Relaxed structures: Hf3Ni on amorphous ZrO2

The learned potential PET-MAD made the oxide and the electrode by melting and quenching. DFT then relaxed the atoms toward forces of 0.1 eV/Å.

A periodic stack of oxide and electrode (Hf47Ni15O84Zr42), relaxed in r2SCAN:
188
Lattice="10.5 0 0 0 10.5 0 0 0 25.4749" pbc="T T T"
Zr 7.901 2.047 0.196
Zr 3.541 3.813 0.45
O 7.468 4.026 0.837
O 6.767 0.402 0.864
O 1.787 2.983 0.94
O 5.736 6.839 0.883
O 4.661 9.178 0.875
O 2.048 0.241 1.145
O 9.783 2.641 1.09
O 10.212 5.143 1.057
Zr 9.524 7.032 1.092
O 4.443 1.918 1.168
O 7.876 8.546 1.287
O 2.093 7.652 1.482
O 10.232 0.095 1.839
O 3.786 5.14 1.918
Zr 3.99 7.456 1.972
Zr 8.265 10.14 2.346
O 7.775 1.935 2.44
Zr 0.978 1.94 2.453
Zr 8.807 4.014 2.527
Zr 1.377 9.158 2.639
Zr 5.769 1.521 2.654
O 8.415 6.05 2.699
O 10.141 7.992 2.776
O 3.4 9.195 3.097
O 6.408 10.272 3.455
O 2.685 2.745 3.593
O 10.42 3.187 3.632
O 5.533 3.211 3.709
O 1.295 0.468 3.948
O 4.109 6.847 3.911
Zr 3.894 4.732 3.967
O 8.745 9.429 4.273
Zr 8.94 7.159 4.373
O 8.141 3.932 4.505
O 1.381 8.346 4.723
O 10.153 5.69 5.073
Zr 3.454 8.815 5.077
Zr 2.665 1.574 5.283
O 4.344 0.128 5.365
O 2.566 5.132 5.366
O 7.197 7.48 5.383
Zr 6.839 9.622 5.373
Zr 0.003 9.875 5.64
Zr 6.511 3.394 5.675
Zr 9.988 3.658 5.709
O 5.217 5.055 5.695
O 6.87 1.278 5.934
O 4.375 2.547 5.957
O 10.085 1.497 6.215
Zr 1.087 6.65 6.297
O 1.918 10.445 6.418
O 1.732 2.935 6.645
Zr 5.426 7.081 6.588
O 8.544 9.832 6.762
O 3.172 7.692 6.904
O 8.266 3.532 6.956
Hf 3.636 4.162 7.048
O 5.82 9.3 7.192
Hf 5.117 0.962 7.267
Hf 8.405 1.337 7.544
Hf 0.989 1.397 8.079
Hf 9.533 8.555 8.116
Hf 2.148 9.281 8.228
Hf 1.016 4.229 8.662
Hf 8.519 4.731 8.707
Hf 3.072 6.481 8.72
Ni 0.202 6.478 8.914
Hf 6.306 9.115 9.152
Hf 5.825 3.119 9.323
Ni 6.953 1.004 9.589
Ni 9.611 2.574 9.625
Ni 3.363 3.511 9.591
Hf 5.858 6.032 9.73
Hf 3.738 0.918 9.984
Hf 9.353 0.072 10.38
Ni 1.405 10.274 10.44
Hf 8.549 7.604 10.817
Hf 1.074 7.759 10.818
Hf 4.014 8.204 11.014
Hf 1.342 2.38 11.272
Hf 2.779 5.162 11.374
Hf 10.148 4.782 11.487
Hf 7.804 2.511 11.706
Hf 5.997 0.087 11.922
Ni 6.379 7.857 12.041
Hf 4.689 2.899 12.26
Hf 7.345 5.404 12.299
Ni 10.469 9.199 12.554
Ni 4.857 5.994 12.721
Hf 2.596 10.438 12.658
Hf 9.816 1.067 13.289
Hf 2.675 7.167 13.58
Hf 7.98 9.123 13.747
Hf 10.113 6.658 13.873
Ni 6.324 3.699 14.022
Hf 1.426 3.958 14.027
Hf 8.945 3.825 14.21
Hf 4.953 9.195 14.225
Hf 6.811 1.277 14.742
Hf 3.503 1.733 14.906
Hf 4.145 4.621 14.895
Hf 6.362 6.608 14.868
Hf 0.973 9.256 14.899
Ni 9.279 8.194 15.787
Hf 0.579 1.559 15.87
Ni 8.944 0.168 15.99
Ni 4.091 7.473 15.962
Ni 0.06 4.414 16.419
Ni 6.724 4.386 16.376
Hf 1.688 6.701 16.486
Hf 6.982 8.981 16.679
Hf 8.705 6.007 16.808
Hf 3.463 9.768 16.89
Hf 8.547 2.808 16.99
Hf 2.361 3.674 17.237
Hf 5.28 2.391 17.264
Hf 4.844 5.683 17.642
Hf 0.149 9.535 17.742
Ni 2.004 1.031 17.805
O 1.079 7.581 18.38
O 4.562 3.801 18.692
O 9.097 6.429 18.756
O 7.352 8.905 18.791
O 3.978 9.362 18.783
O 8.403 2.422 19.03
Zr 7.711 0.406 19.093
O 5.775 1.441 19.209
O 1.582 3.718 19.19
Zr 0.431 5.543 19.173
O 9.816 0.062 19.374
Zr 0.079 2.302 19.398
Zr 3.007 7.588 19.38
O 4.507 6.236 19.811
Zr 6.641 3.549 19.851
Zr 3.963 0.561 20.111
Zr 8.095 7.43 20.212
Zr 3.268 4.353 20.297
O 7.152 5.448 20.445
O 9.933 4.265 20.525
O 1.89 5.971 20.631
O 3.106 2.298 20.653
O 1.934 8.63 20.755
Zr 0.464 10.004 21.005
O 9.6 8.459 21.064
O 7.855 0.227 21.311
O 6.492 7.956 21.333
O 4.447 9.316 21.282
O 5.102 4.106 21.382
O 0.071 1.659 21.458
O 7.612 2.884 21.587
O 2.372 0.217 21.802
O 5.253 1.192 21.783
Zr 5.677 6.234 21.991
O 8.658 6.557 22.149
O 2.446 4.013 22.221
Zr 8.816 4.552 22.219
Zr 6.185 9.882 22.255
O 3.68 6.827 22.533
Zr 2.181 2.051 22.598
Zr 2.977 8.84 22.634
Zr 8.892 1.266 22.819
Zr 1.852 5.831 22.92
Zr 5.616 2.835 22.979
O 10.243 10.062 22.987
O 6.857 4.798 23.124
O 1.138 7.714 23.066
Zr 9.442 8.046 23.311
O 0.001 5.1 23.401
O 7.667 9.145 23.645
O 6.929 1.589 23.839
O 9.03 3.145 23.907
O 5.894 7.073 23.864
O 4.961 9.715 23.921
O 3.757 1.984 23.968
O 0.883 1.904 24.162
O 2.336 9.904 24.283
O 5.127 4.081 24.706
O 2.226 4.859 24.74
O 9.107 0.682 24.857
O 8.355 6.686 24.892
Zr 0.307 3.804 25.078
Zr 6.641 5.5 25.092
Zr 0.478 10.442 25.133
O 10.285 8.509 25.261
Zr 6.358 8.598 25.274
Zr 3.813 0.277 25.405

A periodic stack of oxide and electrode (Hf47Ni15O84Zr42), relaxed in r2SCAN:
188
Lattice="10.5 0 0 0 10.5 0 0 0 25.1826" pbc="T T T"
Zr 2.327 5.565 0.043
Zr 3.432 8.646 0.041
Zr 6.377 6.362 0.096
Zr 8.255 9.279 0.089
O 4.579 10.244 0.052
Zr 8.03 2.387 0.172
O 0.723 0.947 0.518
O 6.074 1.713 0.706
Zr 2.191 2.392 0.742
O 4.371 6.503 0.658
O 6.703 4.416 0.936
O 8.496 0.612 1.025
O 8.109 6.722 1.25
O 2.125 7.345 1.261
O 6.617 9.014 1.325
Zr 5.101 3.446 1.673
O 2.64 4.302 1.739
O 3.635 1.447 1.846
O 9.442 8.965 1.843
Zr 8.824 4.899 1.938
Zr 5.48 0.153 2.173
O 8.911 2.793 2.221
O 0.175 5.572 2.229
Zr 10.097 0.663 2.291
O 4.002 8.955 2.253
O 1.143 2.181 2.643
Zr 0.516 7.707 2.706
O 6.017 6.838 2.844
Zr 3.92 7.042 2.785
O 6.059 2.178 3.012
Zr 7.633 8.158 2.994
O 1.139 9.798 2.958
O 4.853 4.512 3.432
Zr 2.539 0.767 3.635
O 6.996 10.023 3.562
Zr 1.629 4.243 3.679
O 7.746 4.652 3.703
O 2.011 6.599 3.816
O 9.451 7.494 3.995
O 4.463 0.448 4.127
O 9.559 1.07 4.232
O 2.972 2.739 4.203
Zr 8.519 2.813 4.482
O 10.379 3.949 4.592
Zr 4.99 2.64 4.664
Zr 6.128 5.801 4.756
O 4.319 6.881 4.819
O 7.05 7.878 5.026
O 1.78 0.434 5.521
O 6.889 1.664 5.527
O 2.223 4.684 5.748
Zr 6.881 10.001 5.684
O 5.643 4.129 5.954
Zr 2.555 6.803 5.989
O 7.743 5.633 6.143
Zr 8.838 7.348 6.145
O 8.91 9.625 6.185
Zr 10.38 0.648 6.297
O 9.44 2.585 6.447
O 4.202 2.034 6.481
O 0.271 6.509 6.484
Hf 0.294 4.291 6.758
O 2.848 8.58 6.901
O 5.245 10.087 6.878
Zr 3.163 0.216 7.08
Hf 3.494 3.932 7.319
Hf 5.959 1.796 7.645
Hf 6.864 4.686 7.795
Ni 4.662 6.02 8.412
Hf 8.861 2.358 8.534
Hf 8.696 9.633 8.457
Hf 0.195 7.024 8.635
Hf 5.791 9.226 8.74
Hf 3.036 7.922 8.876
Hf 1.653 2.343 8.972
Ni 9.685 4.689 9.198
Ni 4.013 1.313 9.415
Hf 7.8 6.955 9.405
Hf 0.963 10.136 9.622
Hf 4.821 3.694 10.015
Hf 2.096 5.09 9.963
Ni 9.216 0.73 10.62
Hf 6.51 1.196 10.71
Hf 5.12 6.753 10.776
Ni 9.876 8.685 10.904
Hf 7.547 4.136 11.077
Hf 3.829 10.012 11.064
Hf 10.364 2.964 11.307
Hf 9.806 6.198 11.573
Hf 7.383 8.937 11.589
Hf 2.821 2.393 11.82
Hf 2.027 7.686 11.824
Ni 1.359 4.639 12.471
Hf 0.925 10.425 12.637
Hf 8.627 1.067 13.015
Ni 5.934 0.2 13.09
Hf 3.857 5.257 13.1
Hf 6.952 6.3 13.221
Hf 5.915 2.983 13.404
Hf 4.71 8.307 13.506
Hf 8.935 4.29 13.711
Hf 9.545 8.213 13.986
Hf 3.521 0.622 14.181
Hf 0.922 2.593 14.244
Ni 3.408 3.14 14.449
Hf 1.088 6.037 14.374
Ni 7.094 8.72 14.579
Ni 8.921 2.302 15.286
Ni 3.568 6.711 15.293
Hf 2.061 8.749 15.253
Hf 6.883 0.784 15.364
Hf 10.249 0.073 15.639
Ni 5.134 4.463 15.584
Ni 8.397 6.466 15.571
Ni 10.105 4.729 16.053
Hf 5.888 6.674 16.32
Ni 2.131 1.713 16.366
Hf 4.871 9.558 16.401
Hf 7.504 3.831 16.492
Hf 2.513 4.448 16.556
Hf 4.6 2.251 16.721
Hf 0.12 7.204 16.974
Hf 7.944 8.757 17.059
Hf 0.063 2.734 17.346
Hf 3.124 7.353 17.94
Hf 2.378 10.278 17.881
O 8.575 10.399 18.207
Zr 6.845 1.117 18.338
O 7.995 2.955 18.324
O 5.348 6.521 18.33
O 2.948 5.11 18.619
O 5.139 2.503 18.869
Zr 4.926 4.628 18.932
O 1.133 6.991 18.891
O 0.588 10.164 19.218
O 7.808 8.118 19.294
Zr 5.595 8.459 19.298
O 0.176 3.007 19.465
Zr 1.094 4.972 19.597
O 5.791 10.438 19.733
O 9.527 5.351 19.88
Zr 9.16 9.752 20.014
O 2.894 0.099 20.102
O 3.704 7.646 20.072
Zr 8.679 3.428 20.155
Zr 1.7 8.62 20.279
O 7.065 4.939 20.392
Zr 1.116 1.348 20.517
Zr 4.501 1.355 20.606
O 9.324 1.278 20.739
O 2.742 2.637 20.654
Zr 8.258 6.669 20.753
O 6.841 2.274 20.931
O 10.023 8.038 20.866
O 4.552 4.947 21.041
O 6.12 7.528 21.342
O 7.82 9.784 21.626
O 1.076 4.621 21.738
O 0.853 10.034 21.811
Zr 4.021 6.696 21.971
O 2.066 7.396 21.963
Zr 6.222 4.03 22.139
O 8.614 3.72 22.206
O 5.016 0.229 22.351
Zr 7.964 1.23 22.388
O 0.907 2.1 22.389
O 4.555 2.725 22.378
Zr 2.579 3.412 22.65
O 9.231 6.389 22.593
Zr 6.184 9.051 22.777
Zr 0.301 7.861 22.929
Zr 10.101 4.64 23.342
O 3.215 5.348 23.4
O 6.154 5.461 23.501
O 4.483 8.014 23.512
O 6.77 2.557 23.619
Zr 0.775 0.473 23.702
O 9.312 1.592 23.856
O 9.807 9.312 23.945
O 7.087 0.024 23.977
O 2.705 1.466 24.002
Zr 4.924 1.445 24.134
O 7.196 7.887 24.131
O 1.852 9.149 24.195
O 0.655 6.319 24.257
O 1.353 3.806 24.483
O 4.075 3.232 25.065
O 9.104 4.188 25.099

A periodic stack of oxide and electrode (Hf47Ni15O84Zr42), relaxed in r2SCAN:
188
Lattice="10.5 0 0 0 10.5 0 0 0 25.5656" pbc="T T T"
Zr 7.07 6.129 0.174
Zr 3.356 7.581 0.331
O 1.421 3.108 0.528
Zr 10.014 4.184 0.497
Zr 8.991 9.347 0.495
O 5.091 6.628 0.722
O 6.258 4.328 0.941
O 0.8 5.604 1.011
O 1.667 8.58 1.035
O 4.46 9.21 0.989
O 2.622 0.998 1.109
O 5.742 0.934 1.189
O 8.374 2.792 1.211
O 7.29 8.066 1.19
O 0.022 0.376 1.264
O 3.546 4.064 1.596
O 8.626 5.492 1.644
O 9.709 8.043 1.924
O 8.021 10.455 1.877
Zr 6.106 9.68 2.219
Zr 4.772 5.58 2.429
Zr 0.877 6.956 2.356
Zr 1.862 10.104 2.405
O 10.442 3.306 2.545
O 3.051 6.97 2.452
Zr 2.036 2.98 2.619
Zr 9.423 1.493 2.685
Zr 7.429 4.116 2.753
Zr 8.08 7.053 3.01
O 1.055 1.182 3.518
O 5.543 4.011 3.51
O 6.104 7.912 3.488
O 3.62 9.817 3.462
O 7.824 2.398 3.729
O 1.312 8.632 3.914
O 3.526 2.167 4.005
O 2.23 4.407 4.01
O 0.124 6.26 4.092
O 6.232 10.442 4.25
O 7.896 5.418 4.31
O 9.256 0.524 4.461
O 4.264 6.039 4.512
Zr 3.289 7.828 4.478
O 8.503 8.128 4.793
Zr 4.192 3.956 5.05
Zr 4.212 0.589 5.069
Zr 7.595 1.317 5.423
Zr 6.519 8.556 5.406
Zr 0.443 0.978 5.647
Zr 10.423 7.825 5.575
Zr 0.955 4.787 5.668
O 4.486 8.896 5.731
O 5.522 2.075 5.755
O 0.074 3.016 5.935
O 2.021 7.173 6.012
O 2.467 0.645 6.204
O 7.946 3.164 6.432
Zr 7.808 5.228 6.445
O 10.417 9.668 6.361
O 2.701 3.879 6.497
O 5.571 4.642 6.514
O 9.848 5.98 6.529
O 6.668 7.016 6.772
O 7.083 10.012 6.791
Hf 6.129 2.904 7.633
Hf 9.05 10.122 7.843
Hf 9.542 2.64 7.889
Hf 2.567 7.34 8.031
Hf 2.657 1.031 8.233
Hf 5.181 5.7 8.354
Hf 2.448 4.271 8.45
Hf 5.652 10.438 8.508
Hf 10.329 6.016 8.637
Hf 7.48 7.689 8.571
Ni 0.635 8.441 9.199
Hf 7.695 4.967 9.639
Ni 4.768 8.29 9.564
Hf 4.729 2.788 10.016
Ni 7.322 9.669 10.127
Hf 10.496 0.376 10.306
Hf 7.627 1.68 10.319
Hf 2.675 9.51 10.334
Ni 9.168 8.208 10.452
Ni 4.613 5.232 10.934
Hf 2.093 2.507 10.972
Hf 9.963 3.647 10.995
Hf 2.229 5.902 10.978
Hf 6.157 7.297 11.369
Hf 5.22 0.183 11.623
Hf 6.723 4.27 12.127
Hf 8.938 6.366 12.186
Hf 0.642 8.184 12.234
Ni 9.674 1.626 12.498
Hf 8.25 9.545 12.551
Hf 1.688 0.313 12.83
Ni 0.607 5.143 12.779
Hf 3.642 8.272 12.832
Hf 4.117 3.286 13.024
Ni 4.801 5.829 13.375
Hf 6.962 1.59 13.569
Ni 6.011 9.249 13.806
Hf 1.15 3.003 14.065
Hf 8.76 3.931 14.119
Hf 2.513 5.94 14.336
Hf 6.924 6.664 14.437
Hf 4.179 0.522 14.505
Ni 6.068 3.896 14.763
Hf 9.79 0.651 14.929
Ni 8.836 8.543 14.884
Hf 1.631 9.009 15.058
Ni 4.397 7.72 15.301
Ni 3.409 3.264 15.38
Hf 10.099 6.425 15.548
Ni 7.583 2.254 15.953
Hf 7.098 10.258 16.002
Ni 9.989 3.338 16.257
Hf 1.84 1.039 16.622
Hf 4.817 5.526 16.593
Hf 1.667 4.316 16.833
Hf 5.04 2.282 16.911
Hf 7.645 4.537 17.021
Hf 4.326 9.568 16.998
Hf 2.219 7.185 17.16
Hf 7.29 7.618 17.199
Hf 10.099 9.257 17.346
Hf 9.125 1.547 17.837
O 1.687 4.166 18.876
O 4.666 6.287 18.92
O 4.395 2.514 18.99
O 4.732 9.321 19.032
O 7.982 4.15 19.17
Zr 10.109 4.314 19.154
O 2.126 7.209 19.16
O 7.078 7.805 19.233
Zr 3.701 4.418 19.322
O 7.96 1.037 19.459
O 10.242 2.311 19.488
O 10.07 9.194 19.469
Zr 6.856 9.852 19.616
Zr 6.695 5.845 19.67
Zr 3.72 0.642 19.792
Zr 6.507 2.607 19.759
Zr 3.856 7.822 20.149
O 2.309 9.705 20.241
Zr 0.446 0.526 20.281
O 5.634 0.832 20.421
O 10.33 5.899 20.419
Zr 0.577 7.751 20.49
O 5.479 4.336 20.575
O 2.103 1.714 20.873
O 2.838 4.719 21.202
O 7.724 5.686 21.598
O 4.42 9.297 21.617
O 7.119 2.888 21.695
O 4.946 6.786 21.667
O 2.31 7.54 21.654
O 7.347 9.199 21.662
O 9.427 0.836 21.851
O 9.954 3.663 21.948
Zr 1.498 3.447 22
O 0.664 9.589 21.963
O 9.815 7.599 22.255
Zr 2.625 9.458 22.541
Zr 6.17 4.703 22.575
Zr 9.576 5.653 22.638
Zr 9.171 9.457 22.801
Zr 3.083 6.077 22.934
Zr 5.974 8.396 22.948
Zr 8.566 2.304 22.96
O 1.143 5.34 23.001
O 4.313 4.478 23.384
O 2.097 2.692 23.708
O 6.317 6.513 23.858
O 3.426 8.008 23.868
O 5.346 9.899 24.037
O 7.209 3.756 24.054
O 2.493 0.154 24.169
O 7.684 1.131 24.333
O 8.037 8.663 24.304
O 9.997 2.628 24.538
O 10.175 10.154 24.478
O 9.083 5.505 24.616
O 4.706 2.347 24.923
O 2.883 5.781 24.979
Zr 0.95 1.247 25.077
Zr 3.253 3.778 25.144
Zr 4.269 0.389 25.352
Zr 6.728 2.39 25.562
